Relaxed surfaces of Ta3GaSi5 (C2)

Miller indices refer to the conventional cell with roughly a = 4.8 Å, b = 8.3 Å, c = 6.6 Å, beta = 90.1°. A slab's termination, or an adsorbate's site, needn't be the most stable one. Unless it was free, the lattice is the bulk crystal's, which may come from another functional.

A (001) slab (2 Ga, 10 Si and 6 Ta atoms), relaxed in r2SCAN with the first 6 atoms held:
18
Lattice="4.801 0 0 2.4005 4.162 0 0 0 25.9542" pbc="T T F"
Ta 2.425 0.03 11.884
Ga 4.826 1.378 11.884
Si 2.425 2.827 11.884
Si 3.701 0.635 14.094
Ta 1.277 2.072 14.134
Si 3.597 3.499 14.07
Si 3.585 0.572 7.396
Si 3.694 3.525 7.411
Ta 1.279 2.056 7.599
Ta 3.563 2.053 9.609
Si 1.127 0.622 9.677
Si 6.072 3.482 9.703
Si 1.14 0.626 16.284
Ta 3.578 2.067 16.269
Si 6.062 3.512 16.314
Ta 2.408 0.049 18.394
Si 2.395 2.784 18.527
Ga 4.849 1.42 18.659

A (201) slab (5 Ga, 25 Si and 15 Ta atoms), relaxed in r2SCAN:
45
Lattice="8.1729 0 0 -3.934 7.1638 0 0 0 24.775" pbc="T T F"
Si -2.103 6.932 7.488
Si 3.207 2.29 7.676
Ga 0.565 2.647 7.68
Ta 4.614 4.569 7.733
Ta 7.504 0.252 7.92
Si 2.122 5.259 7.926
Si -1.076 4.729 8.136
Si 5.674 2.176 8.166
Ta 0.31 7.102 8.291
Si 3.17 3.712 9.743
Ta 1.828 1.367 9.831
Si 4.666 6.216 9.881
Ta 0.668 4.375 10.031
Si -0.721 1.946 10.067
Ga 2.163 6.801 10.151
Si 4.364 1.538 10.404
Ta 5.69 3.904 10.419
Si -1.056 6.252 10.535
Si 0.374 0.571 11.991
Si 1.809 3.041 12.061
Ta 3.26 5.353 12.09
Ta 6.066 1.216 12.387
Ga -0.674 3.637 12.387
Si 0.7 5.959 12.387
Ta 2.87 0.747 12.685
Si -2.392 5.527 12.713
Si 4.307 3.08 12.783
Si 1.802 4.56 14.24
Ta 0.431 2.18 14.356
Si 3.234 7.043 14.371
Ga 4.667 0.483 14.624
Si 6.039 2.782 14.708
Ta -0.673 5.169 14.744
Si 2.95 2.395 14.894
Ta 4.305 4.738 14.944
Si -2.459 7.043 15.032
Ta 1.889 6.167 16.484
Si 7.097 1.334 16.609
Si 0.477 3.81 16.639
Si -0.598 6.869 16.849
Ta 4.529 2.012 16.855
Ta 1.532 1.557 17.042
Ga -2.139 4.246 17.095
Si 4.45 6.39 17.099
Si 2.902 3.97 17.287

A (20-1) slab (5 Ga, 25 Si and 15 Ta atoms), relaxed in r2SCAN:
45
Lattice="8.1875 0 0 3.9562 7.1683 0 0 0 24.7909" pbc="T T F"
Si 4.247 1.692 7.52
Ta 2.887 4.071 7.704
Ga 4.716 5.995 7.738
Si 9.807 6.457 7.679
Si 7.333 1.352 7.879
Ta 5.955 3.607 7.92
Si 1.847 1.866 8.224
Si 8.52 4.351 8.17
Ta 7.234 6.67 8.379
Si 11.05 5.762 9.721
Ta 5.647 0.898 9.825
Si 4.349 3.292 9.854
Ta 0.752 0.429 10.033
Ga 7.474 2.85 10.072
Si 6.086 5.136 10.145
Si 8.56 5.764 10.447
Ta 10.04 3.492 10.518
Si 3.203 1.142 10.596
Si 7.189 0.159 12.028
Si 5.675 2.58 11.99
Ta 4.262 4.906 12.025
Si 8.928 1.995 12.395
Ta 7.505 4.405 12.395
Ga 6.072 6.833 12.395
Ta 4.677 0.318 12.766
Si 3.188 2.63 12.763
Si 9.988 5.126 12.8
Si 4.253 6.595 14.195
Ta 7.079 1.745 14.273
Si 5.806 4.138 14.344
Si 7.551 6 14.646
Ga 8.881 3.681 14.719
Ta 2.106 1.228 14.758
Si 10.005 6.631 14.937
Ta 3.286 4.337 14.966
Si 4.605 1.957 15.07
Ta 5.653 5.737 16.412
Si 8.506 0.964 16.567
Si 7.062 3.49 16.62
Si 2.073 3.08 16.912
Ta 8.953 5.377 16.871
Ga 3.505 0.447 17.052
Ta 6.072 1.119 17.087
Si 4.597 3.381 17.112
Si 11.455 5.947 17.271

A (110) slab (3 Ga, 15 Si and 9 Ta atoms), relaxed in r2SCAN with the first 9 atoms held:
27
Lattice="4.8046 0 0 -0.0125 6.6205 0 0 0 26.6586" pbc="T T F"
Ga 1.201 0.029 11.621
Si 3.653 2.216 11.609
Si 4.787 4.442 12.232
Ta 3.638 0.034 13.027
Ta 1.177 2.284 13.045
Si 2.412 4.47 13.753
Si 1.256 0.039 14.424
Si 3.525 2.248 14.427
Ta 0.016 4.411 15.05
Ga 3.8 6.264 7.63
Si 1.029 2.375 7.691
Si 2.274 4.367 8.141
Ta 1.274 0.057 8.864
Ta 3.519 2.215 8.914
Si 0.008 4.437 9.605
Si 3.665 0.017 10.304
Si 1.088 2.235 10.283
Ta 2.408 4.385 10.905
Ga 3.603 0.043 15.8
Si 1.263 2.228 15.786
Si 2.388 4.459 16.314
Ta 3.602 2.315 17.202
Ta 1.234 0.059 17.255
Si 0.029 4.475 17.896
Si 3.588 0.016 18.534
Si 1.273 2.319 18.602
Ta 2.432 4.463 18.924

A (131) slab (5 Ga, 25 Si and 15 Ta atoms), relaxed in r2SCAN with the first 14 atoms held:
45
Lattice="8.1635 0 0 3.9501 7.1716 0 0 0 24.8144" pbc="T T F"
Ga 10.709 5.542 10.536
Ta 5.355 0.738 10.568
Si 3.95 3.116 10.586
Si 1.5 1.663 11.969
Ta 6.808 6.411 12.007
Si 8.216 4.081 12.099
Si 6.401 2.282 12.411
Si 5.038 4.541 12.427
Ta 11.802 7.038 12.454
Ga 3.95 1.541 12.795
Ta 2.546 3.909 12.827
Si 9.305 6.287 12.845
Si 6.854 4.833 14.229
Ta 8.212 2.41 14.267
Si 2.902 2.524 7.49
Ta 4.194 0.067 7.705
Si 9.494 4.913 7.701
Si 8 2.86 7.85
Si 6.347 5.468 7.949
Ta 1.185 0.618 7.99
Ga 5.41 2.357 8.102
Ta 3.906 4.753 8.349
Si 10.719 7.064 8.276
Ta 9.624 3.25 9.808
Si 8.239 5.629 9.752
Si 2.861 0.937 9.886
Si 7.854 1.345 10.109
Ta 6.426 3.812 10.12
Si 4.997 6.288 10.168
Si 1.419 0.087 14.409
Si 6.461 0.515 14.749
Si 3.568 5.453 14.666
Ta 5.073 3.042 14.813
Ga 9.272 4.722 14.999
Si 2.549 2.283 15.102
Ta 7.883 7.079 15.069
Ta 5.415 5.606 16.446
Si 8.299 0.776 16.603
Si 6.884 3.248 16.604
Si 3.556 3.851 16.925
Ta 10.385 6.095 16.893
Si 5.2 1.225 16.953
Ta 9.293 3.14 17.21
Ga 2.671 0.879 17.34
Si 7.856 5.465 17.328

A (11-1) slab (6 Ga, 30 Si and 18 Ta atoms), relaxed in r2SCAN with the first 22 atoms held:
54
Lattice="8.1875 0 0 -2.8091 9.1895 0 0 0 25.4751" pbc="T T F"
Si 3.57 2.293 10.992
Si 6.027 3.047 10.966
Si 2.166 6.888 10.992
Si 4.623 7.642 10.966
Si 1.797 0.53 11.586
Si 0.392 5.125 11.586
Ga 4.95 0.257 12.138
Ta 7.493 1.06 12.147
Ga 3.545 4.852 12.138
Ta 6.088 5.655 12.147
Ta 1.708 3.008 12.716
Ta 0.303 7.602 12.716
Ta 4.975 2.74 13.327
Si -0.74 3.615 13.337
Ta 3.571 7.335 13.327
Si -2.144 8.209 13.337
Si 3.118 0.958 13.828
Si 1.714 5.553 13.828
Si 6.397 0.642 14.509
Si 0.667 1.395 14.483
Si 4.993 5.236 14.509
Si -0.738 5.99 14.483
Si 5.475 0.48 7.639
Si 4.07 5.074 7.639
Si 7.253 2.211 8.135
Si 5.848 6.806 8.135
Ga 2.121 1.818 8.559
Ga 0.717 6.413 8.559
Ta 4.634 2.782 8.713
Ta 3.23 7.376 8.713
Ta 0.209 0.047 9.229
Ta -1.196 4.642 9.229
Ta 2.188 4.377 9.754
Ta 0.784 8.972 9.754
Si 6.018 0.724 9.945
Si 4.614 5.318 9.945
Si 0.309 2.639 10.263
Si -1.095 7.233 10.263
Si 3.208 3.48 15.163
Si 1.803 8.075 15.163
Ga 6.352 3.23 15.545
Ga 4.947 7.825 15.545
Ta 0.719 3.955 15.641
Ta -0.686 8.55 15.641
Ta 4.59 1.366 16.204
Ta 3.185 5.96 16.204
Ta 7.811 1.221 16.826
Si 2.135 1.827 16.765
Ta 6.407 5.816 16.826
Si 0.73 6.422 16.765
Si 4.527 3.901 17.285
Si 3.122 8.496 17.285
Si 7.012 3.489 17.842
Si 5.607 8.084 17.842

A (13-1) slab (5 Ga, 25 Si and 15 Ta atoms), relaxed in r2SCAN with the first 11 atoms held:
45
Lattice="8.1729 0 0 3.9602 7.172 0 0 0 24.7229" pbc="T T F"
Si 3.613 6.172 10.502
Ga 2.124 0.443 11.964
Ta 8.912 2.822 11.996
Si 7.519 5.207 12.013
Ta 3.936 2.361 12.346
Si 10.64 4.767 12.33
Si 9.293 7.034 12.362
Si 7.801 0.538 12.645
Ta 4.978 5.306 12.711
Si 6.431 3.001 12.759
Ga 8.901 4.444 14.221
Ga 4.703 6.695 7.225
Ta 7.53 1.969 7.618
Si 6.19 4.377 7.623
Si 9.315 3.832 7.839
Si 7.745 6.457 7.806
Ta 2.403 1.539 7.91
Si 10.375 6.906 8.088
Si 4.964 2.217 8.172
Ta 3.59 4.493 8.296
Ga 7.489 3.641 9.725
Si 0.74 1.166 9.795
Ta 6.083 5.985 9.771
Si 3.853 0.783 10.025
Ta 9.312 5.562 10.006
Si 2.51 3.013 10.109
Ta 6.377 1.318 10.433
Si 4.97 3.679 10.367
Si 2.208 2.039 14.316
Ta 7.52 6.838 14.306
Si 3.954 3.869 14.617
Si 5.282 1.627 14.656
Ta 10.674 6.368 14.685
Si 6.433 4.517 14.828
Ta 7.822 2.131 14.901
Si 5.01 7.004 14.977
Ta 2.162 3.633 16.471
Si 8.904 6.014 16.563
Ga 3.604 1.31 16.741
Ta 5.405 3.302 16.775
Si 3.923 5.476 16.838
Si 6.644 0.957 16.91
Si 1.016 1.238 17.035
Ta 6.403 6.076 17.003
Si 7.905 3.772 17.214

A (111) slab (3 Ga, 15 Si and 9 Ta atoms), relaxed in r2SCAN with the first 9 atoms held:
27
Lattice="4.8046 0 0 2.3863 7.8069 0 0 0 24.8674" pbc="T T F"
Si 4.798 5.657 10.977
Ta 3.626 0.085 11.526
Si 3.64 2.687 11.488
Ta 2.403 4.916 12.043
Ta 1.164 1.98 12.74
Si 3.63 7.151 12.711
Si 4.775 4.239 13.201
Si 3.513 1.213 13.891
Ga 5.981 6.433 13.861
Si 0.069 0.061 7.597
Ta 1.262 2.382 8.105
Si 5.911 4.903 8.051
Ta 4.822 7.143 8.611
Si 3.651 1.595 9.034
Ta 3.556 4.157 9.224
Si 2.403 6.441 9.614
Ga 1.181 0.852 10.338
Si 1.09 3.426 10.399
Si 2.401 3.441 14.521
Si 1.211 0.458 15.036
Ta 3.585 5.67 15.003
Ta 4.783 2.728 15.596
Si 6.016 4.964 16.048
Ta 6.053 7.538 16.246
Si 2.373 1.956 16.647
Si 3.656 7.273 17.38
Ga 4.012 4.704 17.771

A (100) slab (10 Ga, 50 Si and 30 Ta atoms), relaxed in r2SCAN:
90
Lattice="8.3239 0 0 0 13.2411 0 0 0 26.9025" pbc="T T F"
Ga 6.736 0.198 7.427
Si 1.627 13.15 7.633
Ta 4.142 13.226 7.556
Si 0.754 4.394 8.648
Si 7.616 8.891 8.622
Si 3.524 11.011 8.64
Si 4.81 2.182 8.668
Si 7.707 2.308 8.665
Si 3.635 4.332 8.72
Si 0.64 10.99 8.68
Ta 2.111 2.233 8.783
Ta 6.3 4.367 8.845
Ta 2.016 8.932 8.805
Si 4.711 8.854 8.763
Ta 6.208 11.038 8.806
Ga 2.776 6.549 9.574
Ta 8.29 0.003 9.759
Ta 8.295 6.618 9.76
Si 5.564 6.676 9.795
Si 5.464 0.023 9.882
Ga 2.826 13.195 9.911
Si 3.557 2.193 10.995
Ta 6.272 2.245 11.046
Si 4.843 4.41 11.002
Si 3.495 8.823 10.978
Ta 6.219 8.887 11.024
Si 4.783 11.056 11.003
Si 0.687 2.168 11.107
Ta 2.12 4.358 11.08
Si 7.736 4.391 11.107
Si 0.603 8.801 11.083
Ta 2.046 10.965 11.128
Si 7.665 11.034 11.14
Si 1.332 6.617 12.17
Ta 4.12 6.594 12.169
Ga 6.956 6.592 12.177
Si 1.337 13.226 12.297
Ta 4.138 13.217 12.305
Ga 6.957 13.228 12.281
Ta 2.1 2.23 13.434
Si 7.701 2.184 13.404
Si 0.683 4.421 13.393
Ta 2.057 8.844 13.402
Si 7.653 8.811 13.379
Si 0.635 11.046 13.434
Si 4.845 2.155 13.51
Ta 6.262 4.345 13.468
Si 3.539 4.391 13.498
Si 4.797 8.771 13.469
Si 3.491 11.006 13.523
Ta 6.219 10.972 13.501
Ga 2.795 6.589 14.622
Si 5.499 6.591 14.606
Ta 8.3 6.6 14.597
Ga 2.794 13.224 14.725
Si 5.494 13.2 14.733
Ta 8.282 13.222 14.734
Si 3.574 2.184 15.796
Ta 6.282 2.217 15.823
Si 4.849 4.408 15.796
Si 3.503 8.783 15.763
Ta 6.208 8.851 15.774
Si 4.765 11.015 15.82
Si 0.681 2.165 15.901
Ta 2.11 4.331 15.857
Si 7.719 4.383 15.908
Si 0.621 8.761 15.899
Ta 2.057 10.929 15.878
Si 7.657 10.993 15.925
Si 1.302 6.553 17.02
Ga 6.988 6.621 16.992
Ta 4.128 6.573 17.144
Si 1.402 13.141 17.107
Ta 4.133 13.198 17.143
Ga 6.938 0.026 17.328
Ta 2.138 2.208 18.057
Ta 6.273 4.342 18.119
Ta 2.046 8.779 18.096
Ta 6.178 10.884 18.098
Si 0.549 10.962 18.139
Si 7.797 2.243 18.183
Si 3.545 4.267 18.237
Si 0.648 4.394 18.234
Si 4.802 8.826 18.223
Si 4.916 2.182 18.254
Si 7.686 8.805 18.263
Si 3.454 10.926 18.28
Ta 8.304 6.59 19.346
Si 5.789 6.666 19.269
Ga 2.574 6.377 19.476

A (021) slab (3 Ga, 15 Si and 9 Ta atoms), relaxed in r2SCAN with the first 11 atoms held:
27
Lattice="4.801 0 0 2.3756 7.82 0 0 0 24.8761" pbc="T T F"
Si 3.655 0.324 10.379
Si 2.401 5.935 10.974
Si 1.15 1.034 11.465
Ta 1.252 3.628 11.532
Ta 4.801 6.661 12.129
Ta 3.574 1.833 12.661
Si 3.572 4.441 12.707
Ga 2.401 7.379 13.271
Si 6.077 5.112 13.818
Si 1.254 2.539 13.903
Si 2.425 0.33 14.497
Si 4.763 3.742 7.593
Si 6.073 6.696 8.038
Ta 3.554 1.43 8.12
Ta 2.391 4.397 8.643
Si 1.137 2.184 9.036
Ta 3.588 7.464 9.171
Ga 4.778 5.173 9.69
Si 3.689 2.888 10.3
Si 3.586 3.235 15.014
Ta 3.664 5.83 14.994
Ta 4.877 1.026 15.67
Si 5.928 6.647 16.013
Ta 5.978 4.085 16.16
Ga 2.462 1.76 16.851
Si 3.593 4.303 17.317
Si 2.87 6.592 17.499

A (130) slab (5 Ga, 25 Si and 15 Ta atoms), relaxed in r2SCAN with the first 18 atoms held:
45
Lattice="6.6205 0 0 0.0271 8.3177 0 0 0 25.7732" pbc="T T F"
Si 4.424 0.659 10.987
Ta 4.402 6.2 11.042
Ta 0.018 2.059 11.097
Si 4.457 3.477 11.116
Si 0.027 4.821 11.116
Ga 0.036 7.624 11.063
Ta 2.264 0.035 12.286
Si 2.233 2.854 12.255
Si 2.218 5.491 12.28
Ta 4.393 2.039 13.444
Si 4.442 4.816 13.389
Si 0.018 0.66 13.518
Ga 0.027 3.463 13.465
Ta 0.036 6.216 13.499
Si 4.475 7.634 13.519
Si 2.209 1.33 14.682
Ta 2.282 4.192 14.688
Si 2.251 7.01 14.657
Si 2.25 2.548 7.525
Ta 2.222 0.026 7.604
Si 2.438 5.84 7.612
Ga 0.035 3.378 8.465
Si 4.518 4.841 8.565
Si 6.607 0.623 8.693
Ta 0.091 6.223 8.746
Si 4.491 7.701 8.699
Ta 4.386 2.073 8.806
Ta 2.274 4.199 9.787
Si 2.182 1.322 9.876
Si 2.257 7.053 9.884
Si 4.428 0.631 15.755
Ta 4.424 6.19 15.834
Ga 0.053 7.631 15.84
Ta 6.623 2.058 15.912
Si 4.472 3.483 15.902
Si 0.046 4.811 15.933
Ta 2.278 0.032 17.085
Si 2.225 2.777 17.059
Si 2.278 5.549 17.189
Ta 4.452 1.995 18.052
Si 4.484 4.723 18.148
Ta 6.603 6.227 18.168
Si 4.509 7.578 18.242
Si 6.602 0.63 18.27
Ga 0.098 3.488 18.339
